Relaxed point defects in PbBiO2Cl (Cmcm)

Each is one defect in a periodic cell, named by the atoms that it adds and removes. Nearby atoms may have rearranged, and its site needn't be the most stable one. Unless it was free, the lattice is the bulk crystal's, which may come from another functional.

Pb in place of one O atom (Bi12Cl12O23Pb13, charge +4), relaxed in r2SCAN:
60
Lattice="0 0 -11.1839 8.4732 -6.2508 -5.592 -8.4732 -6.2508 -5.592" pbc="T T T"
Bi -0.556 -11.066 -20.752
Cl -0.12 -9.457 -18.191
O 1.481 -6.284 -16.771
O 4.168 -6.268 -16.776
O -1.536 -6.259 -16.748
O -4.218 -6.314 -16.627
Cl 2.846 -9.433 -15.616
Bi -0.067 -11.416 -15.489
Pb -0.011 -7.587 -15.364
Pb 5.62 -7.597 -15.401
Bi 2.796 -5.163 -15.379
Cl -2.796 -9.427 -15.299
Bi -2.792 -5.21 -15.292
Pb -5.225 -8.221 -15.018
O -7.281 -6.079 -14.215
O 1.436 -6.26 -13.982
O 4.099 -6.273 -13.98
O -4.163 -6.439 -13.937
O -1.471 -6.279 -13.921
O 6.914 -6.176 -13.923
Cl 0.05 -9.433 -12.574
Bi 2.759 -7.383 -12.609
Pb -5.613 -4.995 -12.597
Pb 0.047 -4.906 -12.571
Cl -2.661 -2.899 -12.601
Bi -2.733 -7.401 -12.476
Pb 5.448 -4.919 -12.477
Cl 2.789 -2.84 -12.48
O -7.14 -6.257 -11.273
O -1.385 -6.264 -11.153
O 1.456 -6.307 -11.177
O 4.102 -6.34 -11.181
O 7.09 -6.294 -11.239
O -4.076 -6.222 -11.177
Cl 2.836 -9.519 -9.853
Pb 5.608 -7.68 -9.872
Pb -5.661 -7.571 -9.796
Pb 0.007 -7.59 -9.751
Bi 2.769 -5.244 -9.778
Bi -2.67 -5.1 -9.833
Cl -2.914 -9.511 -9.733
Cl 0.065 -3.211 -9.74
O 7.06 -6.317 -8.491
O 1.452 -6.296 -8.375
O 4.139 -6.306 -8.399
O -7.158 -6.176 -8.41
O -1.463 -6.244 -8.373
O -4.131 -6.144 -8.434
Pb -5.52 -4.531 -7.741
Cl -2.843 -3.093 -7.07
Bi -0.048 -1.056 -7.089
Bi 2.821 -7.378 -6.976
Bi -2.867 -7.305 -7.003
Pb 5.611 -4.976 -7.031
Pb -0.009 -4.922 -6.978
Cl 2.871 -3.096 -6.895
O 7.321 -6.204 -5.592
Pb -6.334 -5.677 -5.142
Cl 0.005 -2.981 -4.104
Bi -0.168 -1.188 -1.611

Pb in place of one O atom (Bi12Cl12O23Pb13, charge -2), loosely relaxed in r2SCAN:
60
Lattice="0 0 -11.1839 8.4732 -6.2508 -5.592 -8.4732 -6.2508 -5.592" pbc="T T T"
Bi 0.16 -11.54 -21.171
Cl -0.017 -9.177 -18.199
Pb -6.687 -7.403 -17.079
O 1.494 -6.323 -16.773
O -1.437 -6.261 -16.704
Bi -0.091 -11.216 -15.558
Cl -2.8 -9.33 -15.642
Pb 5.741 -7.596 -15.525
Cl 2.852 -9.361 -15.379
Pb 0.016 -7.597 -15.359
Bi 2.874 -5.211 -15.396
Bi -2.655 -4.982 -15.304
Pb -5.239 -7.786 -14.637
O 7.284 -6.385 -14.162
O 4.287 -6.383 -14.063
O 1.553 -6.341 -13.976
O -6.946 -6.227 -13.88
O -1.365 -6.22 -13.929
O -3.991 -5.953 -13.833
Pb 5.757 -4.955 -12.808
Cl 3.052 -3.702 -12.768
Cl -0.068 -9.277 -12.587
Bi 2.916 -7.438 -12.623
Bi -2.758 -7.241 -12.479
Pb 0.129 -4.957 -12.538
Pb -5.643 -4.825 -12.498
Cl -2.878 -3.234 -12.486
O 7.2 -6.254 -11.354
O 1.517 -6.376 -11.179
O -7.085 -6.224 -11.199
O 4.214 -6.238 -11.227
O -4.157 -6.205 -11.088
O -1.442 -6.19 -11.109
Pb 5.624 -7.453 -9.903
Cl -2.939 -9.304 -9.809
Bi 2.771 -5.205 -9.829
Cl 2.861 -9.359 -9.747
Pb -0.056 -7.678 -9.726
Bi -2.808 -5.071 -9.699
Pb -5.749 -7.428 -9.636
Cl -0.04 -3.46 -9.637
O 6.766 -5.75 -8.738
O -7.522 -6.159 -8.53
O 1.432 -6.3 -8.396
O 4.087 -6.278 -8.42
O -1.558 -6.275 -8.329
O -4.23 -6.074 -8.31
Bi 0.116 -1.118 -7.051
Bi 2.798 -7.406 -7.012
Pb -0.007 -4.968 -6.971
Pb 5.54 -4.78 -7.049
Cl -2.698 -3.009 -7.019
Bi -2.934 -7.242 -6.859
Pb -5.609 -4.763 -6.909
Cl 2.625 -3.282 -6.641
O 7.001 -6.173 -5.902
O 4.178 -6.31 -5.661
O -4.036 -5.983 -5.447
Cl 0.162 -3.34 -4.171
Bi -0.572 -1.211 -1.912

Pb in place of one O atom (Bi12Cl12O23Pb13, charge -4), loosely relaxed in r2SCAN:
60
Lattice="0 0 -11.1839 8.4732 -6.2508 -5.592 -8.4732 -6.2508 -5.592" pbc="T T T"
Bi 0.396 -11.69 -21.323
Cl -0.021 -9.191 -18.208
Pb -6.522 -7.535 -17.239
O 1.455 -6.312 -16.786
O 4.153 -6.3 -16.812
O -1.5 -6.22 -16.709
Cl -2.842 -9.177 -15.625
Bi -0.082 -11.149 -15.481
Pb 5.81 -7.541 -15.484
Cl 2.871 -9.274 -15.374
Pb -0.032 -7.574 -15.378
Bi 2.845 -5.204 -15.401
Bi -2.693 -4.946 -15.309
Pb -5.322 -7.803 -14.571
O 4.26 -6.348 -14.064
O 1.511 -6.357 -13.992
O 7.076 -6.464 -13.887
O -1.403 -6.201 -13.944
O -4.044 -5.947 -13.878
O -6.966 -6.236 -13.837
Pb 5.792 -4.948 -12.761
Cl -0.158 -9.201 -12.668
Cl 2.975 -3.852 -12.742
Bi 2.926 -7.41 -12.637
Bi -2.808 -7.225 -12.499
Pb 0.097 -4.974 -12.528
Pb -5.669 -4.812 -12.484
Cl -2.87 -3.283 -12.477
O 7.253 -6.188 -11.257
O 1.504 -6.387 -11.18
O -7.066 -6.162 -11.151
O 4.219 -6.245 -11.2
O -4.178 -6.163 -11.112
O -1.451 -6.213 -11.096
Cl -2.942 -9.264 -9.767
Pb 5.667 -7.404 -9.838
Bi 2.765 -5.23 -9.821
Cl 3.109 -9.156 -9.662
Pb -0.062 -7.701 -9.739
Bi -2.82 -5.063 -9.701
Pb -5.774 -7.377 -9.587
Cl 0.007 -3.409 -9.631
O 6.686 -5.589 -8.799
O -7.572 -6.149 -8.458
O 1.422 -6.32 -8.398
O 4.087 -6.246 -8.372
O -4.252 -6.037 -8.362
O -1.566 -6.284 -8.332
Pb 5.551 -4.753 -7.056
Bi 2.804 -7.403 -6.987
Pb -0.042 -4.979 -6.977
Cl -2.759 -3.045 -6.986
Bi 0.054 -1.106 -6.987
Bi -3.04 -7.186 -6.887
Pb -5.756 -4.64 -6.671
Cl 2.575 -3.347 -6.619
O 6.943 -6.232 -6.038
O -4.109 -5.893 -5.47
Cl 0.128 -3.35 -4.195
Bi -0.583 -1.292 -1.906

Pb in place of one O atom (Bi12Cl12O23Pb13, charge +3, atomic moments summing to 0.6 μB), loosely relaxed in r2SCAN:
60
Lattice="0 0 -11.1839 8.4732 -6.2508 -5.592 -8.4732 -6.2508 -5.592" pbc="T T T"
Bi -0.308 -11.1 -20.848
Cl -0.02 -9.463 -18.259
O -1.578 -6.247 -16.725
Pb -6.443 -7.005 -16.25
Cl -2.46 -9.485 -15.609
Bi -0.021 -11.363 -15.514
Cl 2.842 -9.504 -15.444
Pb 5.624 -7.563 -15.429
Pb 0.012 -7.528 -15.356
Bi 2.832 -5.14 -15.385
Bi -2.894 -5.162 -15.343
Pb -4.73 -8.535 -14.461
O -7.264 -6.114 -14.156
O 4.126 -6.325 -14.037
O 1.464 -6.205 -13.973
O 6.998 -6.141 -14.04
O -4.109 -6.416 -13.937
O -1.446 -6.176 -13.923
Pb -5.64 -4.944 -12.661
Cl -0.046 -9.266 -12.623
Bi 2.761 -7.393 -12.637
Pb 5.518 -4.907 -12.604
Pb 0.055 -4.837 -12.599
Cl -2.785 -2.924 -12.638
Cl 2.83 -2.99 -12.51
Bi -2.598 -7.284 -12.407
O -7.122 -6.251 -11.281
O 7.1 -6.224 -11.283
O 1.436 -6.305 -11.202
O 4.095 -6.288 -11.246
O -4.062 -6.193 -11.152
O -1.367 -6.107 -11.107
Pb 5.546 -7.629 -9.919
Cl -2.832 -9.497 -9.815
Cl 2.751 -9.499 -9.84
Pb -5.652 -7.485 -9.765
Bi 2.739 -5.251 -9.833
Bi -2.795 -5.019 -9.766
Cl 0.133 -3.082 -9.76
Pb -0.016 -7.555 -9.738
O 6.992 -6.237 -8.549
O 1.416 -6.262 -8.381
O 4.102 -6.287 -8.432
O -7.233 -6.201 -8.37
O -1.532 -6.202 -8.365
O -4.196 -6.086 -8.387
Pb -5.596 -4.678 -7.24
Cl -2.908 -3.079 -7.065
Bi -0.056 -1.046 -7.086
Bi 2.807 -7.36 -6.998
Bi -2.898 -7.282 -7
Pb -0.061 -4.914 -6.96
Pb 5.624 -4.93 -7.032
Cl 2.534 -3.104 -6.611
O 7.295 -6.124 -5.709
O -4.277 -6.172 -5.619
O 1.493 -6.218 -5.601
O 4.186 -6.235 -5.634
Cl -0.062 -3 -4.147
Bi -0.266 -1.166 -1.708

Pb in place of one O atom (Bi12Cl12O23Pb13, charge +1, atomic moments summing to 0.6 μB), loosely relaxed in r2SCAN:
60
Lattice="0 0 -11.1839 8.4732 -6.2508 -5.592 -8.4732 -6.2508 -5.592" pbc="T T T"
Bi -0.037 -11.111 -20.786
Cl 0.019 -9.277 -18.094
O 4.277 -6.327 -16.806
O -1.48 -6.255 -16.743
O -4.177 -6.163 -16.671
O 7.288 -6.101 -16.587
Bi -0.028 -11.406 -15.361
Pb 0.06 -7.567 -15.376
Pb 5.783 -7.5 -15.356
Bi 2.95 -5.144 -15.428
Cl 2.838 -9.495 -15.302
Cl -2.79 -9.328 -15.317
Bi -2.728 -5.119 -15.332
Pb -5.339 -7.654 -15.065
O -7.095 -6.214 -14.064
O 1.564 -6.201 -14
O 4.269 -6.242 -13.976
O -4.059 -6.2 -13.889
O -1.399 -6.229 -13.93
O 7.181 -6.102 -13.871
Cl 0.027 -9.213 -12.572
Bi 2.84 -7.303 -12.634
Pb 5.661 -4.809 -12.57
Cl 2.918 -3.092 -12.626
Bi -2.717 -7.316 -12.48
Pb -5.643 -4.867 -12.52
Pb 0.081 -4.943 -12.532
Cl -2.943 -3.083 -12.466
Pb 0.861 -0.987 -11.53
O -7.106 -6.197 -11.229
O 1.455 -6.24 -11.195
O 4.084 -6.07 -11.234
O 7.148 -6.267 -11.147
O -4.121 -6.193 -11.13
O -1.436 -6.15 -11.131
Pb 5.355 -7.459 -9.962
Cl 2.833 -9.406 -9.805
Pb -5.623 -7.559 -9.78
Pb -0.026 -7.561 -9.771
Bi 2.715 -5.061 -9.759
Cl -2.806 -9.346 -9.704
Bi -2.851 -5.079 -9.713
Cl -0.007 -3.267 -9.684
O -7.424 -6.594 -8.523
O 6.858 -6.131 -8.453
O -1.559 -6.273 -8.366
O 1.427 -6.269 -8.414
O 4.066 -6.142 -8.403
O -4.246 -6.167 -8.29
Bi 2.849 -7.347 -7.01
Pb -0.008 -4.948 -7.026
Cl 2.887 -3.022 -6.981
Bi 0.041 -1.04 -7.008
Bi -2.878 -7.32 -6.941
Pb 5.726 -4.888 -6.916
Pb -5.507 -4.747 -6.867
Cl -2.85 -3.128 -6.934
O 1.574 -6.243 -5.617
Cl 0.455 -3.524 -4.475
Bi -0.699 -1.849 -2.578

Pb in place of one O atom (Bi12Cl12O23Pb13, charge -1, atomic moments summing to 0.6 μB), loosely relaxed in r2SCAN:
60
Lattice="0 0 -11.1839 8.4732 -6.2508 -5.592 -8.4732 -6.2508 -5.592" pbc="T T T"
Bi 0.135 -11.485 -21.167
Cl 0.01 -9.177 -18.174
O 1.499 -6.293 -16.768
O -1.444 -6.275 -16.713
O -4.093 -6.165 -16.601
Cl -2.727 -9.377 -15.645
Bi -0.026 -11.244 -15.535
Pb 5.715 -7.578 -15.523
Pb 0.036 -7.584 -15.353
Bi 2.875 -5.166 -15.405
Cl 2.866 -9.411 -15.305
Bi -2.693 -5.022 -15.334
Pb -5.083 -7.8 -14.676
O 7.271 -6.328 -14.175
O 4.268 -6.331 -14.062
O 1.556 -6.278 -13.968
O -6.933 -6.256 -13.932
O -1.359 -6.188 -13.938
O -3.977 -5.959 -13.795
Pb 5.763 -4.913 -12.799
Cl 3.095 -3.494 -12.801
Cl -0.024 -9.278 -12.565
Bi 2.902 -7.39 -12.632
Pb 0.119 -4.914 -12.552
Pb -5.651 -4.83 -12.511
Cl -2.897 -3.226 -12.477
Bi -2.698 -7.221 -12.441
O 7.213 -6.22 -11.359
O 4.2 -6.186 -11.256
Pb 1.555 -1.322 -11.289
O 1.519 -6.329 -11.189
O -7.077 -6.248 -11.209
O -4.15 -6.23 -11.068
O -1.42 -6.135 -11.098
Pb 5.605 -7.436 -9.957
Cl -2.901 -9.307 -9.852
Cl 2.849 -9.398 -9.789
Bi 2.775 -5.182 -9.824
Pb -0.036 -7.634 -9.731
Pb -5.728 -7.503 -9.703
Bi -2.849 -5.093 -9.665
Cl -0.08 -3.399 -9.628
O 6.808 -5.769 -8.734
O -7.461 -6.237 -8.475
O 1.443 -6.272 -8.393
O 4.098 -6.258 -8.439
O -1.559 -6.285 -8.33
O -4.256 -6.176 -8.261
Pb 5.554 -4.762 -7.053
Bi 0.114 -1.102 -7.077
Bi 2.808 -7.375 -7.012
Pb -0.012 -4.954 -6.961
Cl -2.815 -3.085 -7.006
Bi -2.875 -7.324 -6.871
Pb -5.64 -4.894 -6.873
Cl 2.614 -3.23 -6.719
O 7.019 -6.182 -5.91
O 4.179 -6.269 -5.664
Cl 0.106 -3.331 -4.198
Bi -0.643 -1.225 -1.978

Pb in place of one Cl atom (Bi12Cl11O24Pb13, charge +1), loosely relaxed in r2SCAN:
60
Lattice="0 0 -11.1839 8.4732 -6.2508 -5.592 -8.4732 -6.2508 -5.592" pbc="T T T"
Bi 0.007 -11.238 -20.991
Cl 0.006 -9.317 -18.166
O -1.495 -6.309 -16.777
O 1.492 -6.294 -16.783
Bi -0.002 -11.309 -15.397
Cl -2.919 -9.361 -15.405
Cl 2.94 -9.375 -15.391
Pb 0.002 -7.636 -15.398
Pb -5.666 -7.437 -15.392
Pb 5.662 -7.413 -15.399
Bi -2.789 -5.14 -15.389
Bi 2.784 -5.133 -15.394
O -1.485 -6.296 -13.984
O 1.488 -6.307 -13.987
O -4.157 -6.223 -13.989
O 4.156 -6.205 -13.987
O -7.128 -6.093 -13.985
O 7.132 -6.094 -13.992
Cl 0.004 -9.316 -12.621
Bi -2.869 -7.425 -12.613
Bi 2.876 -7.424 -12.617
Pb 0.007 -5.102 -12.615
Pb -5.614 -4.875 -12.568
Pb 5.616 -4.867 -12.573
Cl 2.64 -3.069 -12.464
Cl -2.595 -3.08 -12.411
O -1.506 -6.397 -11.206
O 1.513 -6.39 -11.207
O -4.195 -6.312 -11.201
O 4.197 -6.309 -11.2
O -7.136 -6.197 -11.196
O 7.13 -6.187 -11.205
Pb -0.054 -3.148 -9.989
Cl -2.895 -9.427 -9.798
Cl 2.897 -9.425 -9.774
Pb -0.003 -7.677 -9.792
Pb -5.705 -7.568 -9.787
Pb 5.711 -7.573 -9.797
Bi -2.812 -5.265 -9.789
Bi 2.815 -5.264 -9.788
O -1.506 -6.378 -8.377
O 1.5 -6.383 -8.38
O -4.192 -6.31 -8.378
O 4.189 -6.309 -8.388
O 7.113 -6.16 -8.44
O -7.107 -6.133 -8.429
Cl -2.684 -3.06 -7.095
Cl 2.681 -3.079 -7.085
Bi -2.865 -7.42 -6.968
Bi 2.859 -7.414 -6.969
Pb -0.008 -5.039 -7.02
Pb -5.607 -4.851 -7.04
Pb 5.616 -4.855 -7.042
Bi -0.001 -0.977 -7.027
O -4.162 -6.218 -5.599
O 4.162 -6.208 -5.602
O -7.105 -6.082 -5.614
O 7.123 -6.066 -5.631
Cl -0.004 -3.321 -4.17
Bi 0.012 -0.958 -1.381

Pb in place of one Cl atom (Bi12Cl11O24Pb13, charge +3), loosely relaxed in r2SCAN:
60
Lattice="0 0 -11.1839 8.4732 -6.2508 -5.592 -8.4732 -6.2508 -5.592" pbc="T T T"
Bi 0.001 -11.323 -20.98
Cl 0 -9.46 -18.238
O 4.093 -6.255 -16.779
O -7.194 -6.48 -16.715
O 7.203 -6.488 -16.711
Bi 0.001 -11.246 -15.388
Cl -2.816 -9.488 -15.391
Cl 2.822 -9.491 -15.391
Pb -5.29 -7.628 -15.4
Pb 0.002 -7.572 -15.394
Pb 5.299 -7.628 -15.387
Bi -2.756 -5.104 -15.394
Bi 2.759 -5.1 -15.391
O -7.202 -6.47 -14.057
O 7.199 -6.486 -14.06
O -4.088 -6.262 -14.005
O -1.434 -6.226 -13.985
O 1.434 -6.233 -13.989
O 4.09 -6.248 -13.997
Cl 0.005 -9.433 -12.554
Bi -2.76 -7.367 -12.576
Bi 2.761 -7.365 -12.573
Pb -5.612 -4.941 -12.629
Pb 0.001 -4.927 -12.617
Pb 5.604 -4.931 -12.62
Cl -2.855 -3.083 -12.589
Cl 2.86 -3.093 -12.598
O -4.145 -6.253 -11.206
O 4.144 -6.263 -11.194
O -7.121 -6.177 -11.153
O -1.464 -6.244 -11.189
O 1.462 -6.235 -11.193
O 7.116 -6.165 -11.156
Cl -2.785 -9.523 -9.796
Cl 2.773 -9.525 -9.801
Pb -5.604 -7.564 -9.798
Pb 0.002 -7.595 -9.802
Pb 5.603 -7.568 -9.795
Bi 2.844 -5.152 -9.799
Bi -2.843 -5.149 -9.806
Pb 0.01 -1.873 -9.796
O -4.141 -6.256 -8.403
O 4.15 -6.25 -8.392
O -7.117 -6.165 -8.431
O -1.462 -6.234 -8.411
O 1.47 -6.248 -8.416
O 7.124 -6.173 -8.435
Bi -2.757 -7.365 -7.033
Bi 2.766 -7.365 -7.025
Pb -5.606 -4.933 -6.975
Pb 0.004 -4.929 -6.989
Pb 5.601 -4.93 -6.974
Cl -2.852 -3.07 -6.988
Cl 2.86 -3.107 -7.026
Bi -0.009 -1.105 -6.733
O -4.09 -6.254 -5.605
O -1.434 -6.232 -5.615
O 1.437 -6.222 -5.621
Cl 0.001 -3.142 -4.207
Bi 0.002 -1.107 -1.666

Pb in place of one Cl atom (Bi12Cl11O24Pb13, charge -1, atomic moments summing to 1.1 μB), loosely relaxed in r2SCAN:
60
Lattice="0 0 -11.1839 8.4732 -6.2508 -5.592 -8.4732 -6.2508 -5.592" pbc="T T T"
Bi 0.009 -11.306 -20.987
Cl 0.005 -9.312 -18.183
O -1.488 -6.3 -16.768
O 1.501 -6.289 -16.779
Bi 0.001 -11.367 -15.39
Cl -2.872 -9.41 -15.402
Cl 2.868 -9.363 -15.388
Pb -0.009 -7.609 -15.39
Pb -5.708 -7.535 -15.387
Pb 5.672 -7.505 -15.394
Bi -2.804 -5.148 -15.39
Bi 2.802 -5.141 -15.392
O -1.496 -6.285 -13.997
O 1.498 -6.297 -14.003
O -4.162 -6.219 -13.994
O 4.166 -6.213 -13.985
O -7.118 -6.138 -13.977
O 7.128 -6.149 -13.989
Cl 0.006 -9.317 -12.592
Bi -2.879 -7.393 -12.607
Bi 2.86 -7.39 -12.608
Pb -0.009 -4.983 -12.584
Pb -5.608 -4.897 -12.557
Pb 5.634 -4.89 -12.565
Cl -2.801 -3.059 -12.589
Cl 2.805 -3.066 -12.585
O -4.191 -6.287 -11.237
O -1.498 -6.346 -11.219
O 1.5 -6.322 -11.211
O 4.183 -6.278 -11.208
O -7.121 -6.212 -11.187
O 7.119 -6.206 -11.193
Cl -2.83 -9.434 -9.802
Cl 2.834 -9.403 -9.794
Pb -5.644 -7.553 -9.8
Pb 0.002 -7.623 -9.796
Pb 5.675 -7.565 -9.799
Bi 2.787 -5.177 -9.796
Bi -2.703 -5.134 -9.8
Pb -0.047 -3.182 -9.799
O -4.208 -6.306 -8.365
O -1.507 -6.328 -8.368
O 1.494 -6.328 -8.387
O 4.175 -6.269 -8.388
O -7.12 -6.199 -8.416
O 7.117 -6.216 -8.416
Pb -5.607 -4.898 -7.052
Bi 0.008 -1.059 -7.055
Bi -2.883 -7.392 -6.988
Bi 2.856 -7.385 -6.989
Pb -0.018 -4.978 -7.013
Pb 5.637 -4.889 -7.038
Cl -2.804 -3.052 -7.005
Cl 2.798 -3.096 -7.02
O -7.109 -6.152 -5.618
O -4.152 -6.207 -5.615
O 4.174 -6.219 -5.609
O 7.134 -6.145 -5.621
Cl -0.002 -3.217 -4.203
Bi 0.016 -1.064 -1.362

Pb in place of one Cl atom (Bi12Cl11O24Pb13, charge -3), loosely relaxed in r2SCAN:
60
Lattice="0 0 -11.1839 8.4732 -6.2508 -5.592 -8.4732 -6.2508 -5.592" pbc="T T T"
Bi 0.004 -11.337 -20.982
Cl 0 -9.311 -18.199
O -1.494 -6.291 -16.769
O 1.532 -6.289 -16.785
Bi -0.005 -11.425 -15.384
Cl 2.848 -9.381 -15.386
Cl -2.843 -9.342 -15.396
Pb -5.72 -7.576 -15.381
Pb 0.003 -7.578 -15.394
Pb 5.725 -7.574 -15.392
Bi -2.809 -5.151 -15.39
Bi 2.829 -5.157 -15.395
O -1.514 -6.289 -14.006
O 1.523 -6.305 -14.023
O -7.124 -6.172 -13.983
O -4.176 -6.221 -13.99
O 4.177 -6.205 -13.978
O 7.12 -6.178 -13.986
Cl 0.004 -9.316 -12.59
Bi -2.88 -7.373 -12.596
Bi 2.883 -7.379 -12.601
Pb 0.009 -4.913 -12.552
Cl -2.847 -3.109 -12.621
Cl 2.853 -3.058 -12.617
Pb -5.635 -4.92 -12.535
Pb 5.633 -4.917 -12.531
O 4.196 -6.284 -11.251
O -4.182 -6.259 -11.249
O -1.484 -6.308 -11.221
O 1.49 -6.304 -11.231
O -7.105 -6.234 -11.188
O 7.094 -6.226 -11.181
Cl -2.784 -9.422 -9.8
Cl 2.782 -9.432 -9.803
Pb -0.002 -7.601 -9.799
Pb -5.633 -7.52 -9.799
Pb 5.628 -7.517 -9.79
Bi -2.624 -5.032 -9.805
Bi 2.624 -5.039 -9.799
Pb -0.013 -3.194 -9.81
O -4.203 -6.292 -8.351
O -1.49 -6.283 -8.374
O 1.473 -6.315 -8.384
O -7.101 -6.223 -8.421
O 7.082 -6.221 -8.417
O 4.16 -6.24 -8.344
Pb -5.634 -4.929 -7.077
Pb -0.002 -4.905 -7.05
Pb 5.641 -4.915 -7.061
Bi -0.004 -1.154 -7.116
Bi -2.874 -7.374 -7
Bi 2.875 -7.375 -7.006
Cl -2.849 -3.083 -6.967
Cl 2.854 -3.087 -6.987
O -7.113 -6.193 -5.607
O -4.156 -6.212 -5.617
O 4.196 -6.232 -5.602
O 7.128 -6.175 -5.611
Cl -0.005 -3.177 -4.205
Bi 0.004 -1.18 -1.268

Pb in place of one Cl atom (Bi12Cl11O24Pb13, charge +2, atomic moments summing to 0.5 μB), loosely relaxed in r2SCAN:
60
Lattice="0 0 -11.1839 8.4732 -6.2508 -5.592 -8.4732 -6.2508 -5.592" pbc="T T T"
Bi -0.001 -11.617 -20.978
Cl 0.002 -9.282 -18.183
O -4.172 -6.236 -16.714
O -7.412 -6.925 -16.458
Pb 5.381 -7.598 -15.571
Cl -2.816 -9.482 -15.525
Bi -0.001 -11.276 -15.4
Pb 0.001 -7.561 -15.39
Bi -2.797 -5.071 -15.356
Bi 2.798 -5.073 -15.427
Cl 2.819 -9.484 -15.252
Pb -5.378 -7.596 -15.214
O 7.422 -6.949 -14.337
O 4.175 -6.232 -14.066
O -1.435 -6.201 -13.986
O 1.489 -6.221 -13.998
O -4.081 -6.168 -13.903
O -7.04 -6.214 -13.804
Cl -2.859 -3.011 -12.735
Cl 0.003 -9.282 -12.594
Bi 2.82 -7.336 -12.634
Pb 0.023 -4.939 -12.639
Pb 5.589 -4.857 -12.6
Bi -2.754 -7.344 -12.535
Pb -5.614 -4.86 -12.536
Cl 2.872 -3.146 -12.495
O 7.212 -6.137 -11.36
O 4.179 -6.164 -11.264
O 1.5 -6.257 -11.197
O -1.437 -6.22 -11.184
O -4.124 -6.289 -11.118
O -7.041 -6.205 -11.007
Pb 5.617 -7.55 -9.919
Cl -2.823 -9.457 -9.832
Cl 2.813 -9.468 -9.763
Pb 0.001 -7.638 -9.798
Bi -2.825 -5.145 -9.772
Bi 2.83 -5.143 -9.823
Pb 0.006 -2.555 -9.816
Pb -5.614 -7.547 -9.677
O 7.042 -6.195 -8.594
O 4.129 -6.293 -8.479
O -1.495 -6.258 -8.4
O 1.442 -6.223 -8.413
O -4.172 -6.159 -8.331
O -7.212 -6.125 -8.244
Bi 2.757 -7.34 -7.06
Pb 5.61 -4.852 -7.067
Cl -2.867 -3.136 -7.094
Bi -2.817 -7.334 -6.965
Pb -5.591 -4.856 -7
Pb -0.02 -4.942 -6.963
Cl 2.855 -3.003 -6.853
Bi 0.196 -1.138 -6.802
O 7.039 -6.205 -5.796
O 4.083 -6.162 -5.695
O -1.487 -6.22 -5.599
O 1.435 -6.201 -5.612
Cl 0.003 -3.191 -4.208
Bi -0.195 -1.129 -1.62

Pb in place of one Cl atom (Bi12Cl11O24Pb13, charge -2, atomic moments summing to 0.6 μB), loosely relaxed in r2SCAN:
60
Lattice="0 0 -11.1839 8.4732 -6.2508 -5.592 -8.4732 -6.2508 -5.592" pbc="T T T"
Bi 0.007 -11.319 -20.982
Cl -0.001 -9.328 -18.199
O -1.472 -6.288 -16.771
O 1.51 -6.279 -16.781
Bi -0.008 -11.386 -15.384
Cl -2.837 -9.359 -15.399
Cl 2.837 -9.397 -15.387
Pb 0.001 -7.597 -15.395
Pb -5.706 -7.55 -15.389
Pb 5.715 -7.548 -15.399
Bi -2.791 -5.142 -15.395
Bi 2.813 -5.142 -15.392
O -1.484 -6.276 -14
O 1.495 -6.287 -14.008
O -7.126 -6.158 -13.977
O -4.152 -6.207 -13.998
O 4.155 -6.196 -13.984
O 7.125 -6.164 -13.985
Cl 0.001 -9.328 -12.582
Bi -2.881 -7.379 -12.604
Bi 2.883 -7.384 -12.603
Pb 0.006 -4.974 -12.596
Cl -2.828 -3.115 -12.605
Cl 2.829 -3.055 -12.577
Pb -5.605 -4.906 -12.548
Pb 5.605 -4.908 -12.545
O -4.203 -6.29 -11.255
O -1.492 -6.321 -11.226
O 1.495 -6.318 -11.227
O 4.209 -6.306 -11.249
O -7.129 -6.224 -11.187
O 7.118 -6.221 -11.19
Cl -2.818 -9.418 -9.799
Cl 2.815 -9.42 -9.798
Pb -0.003 -7.609 -9.799
Pb -5.62 -7.539 -9.797
Pb 5.617 -7.542 -9.79
Bi -2.642 -5.056 -9.804
Bi 2.651 -5.071 -9.789
Pb -0.005 -3.238 -9.809
O -1.499 -6.299 -8.369
O 1.484 -6.337 -8.372
O -7.127 -6.21 -8.413
O 7.103 -6.221 -8.415
O -4.22 -6.317 -8.348
O 4.181 -6.277 -8.343
Pb -5.605 -4.911 -7.065
Bi -2.878 -7.382 -6.994
Bi 2.877 -7.383 -6.988
Pb 0.001 -4.962 -7.022
Pb 5.612 -4.9 -7.05
Cl -2.82 -3.089 -7.012
Cl 2.828 -3.091 -7.013
Bi -0.001 -1.072 -7.049
O -7.115 -6.167 -5.614
O -4.138 -6.199 -5.616
O 4.176 -6.21 -5.6
O 7.129 -6.148 -5.621
Cl -0.003 -3.198 -4.201
Bi 0.002 -1.082 -1.345
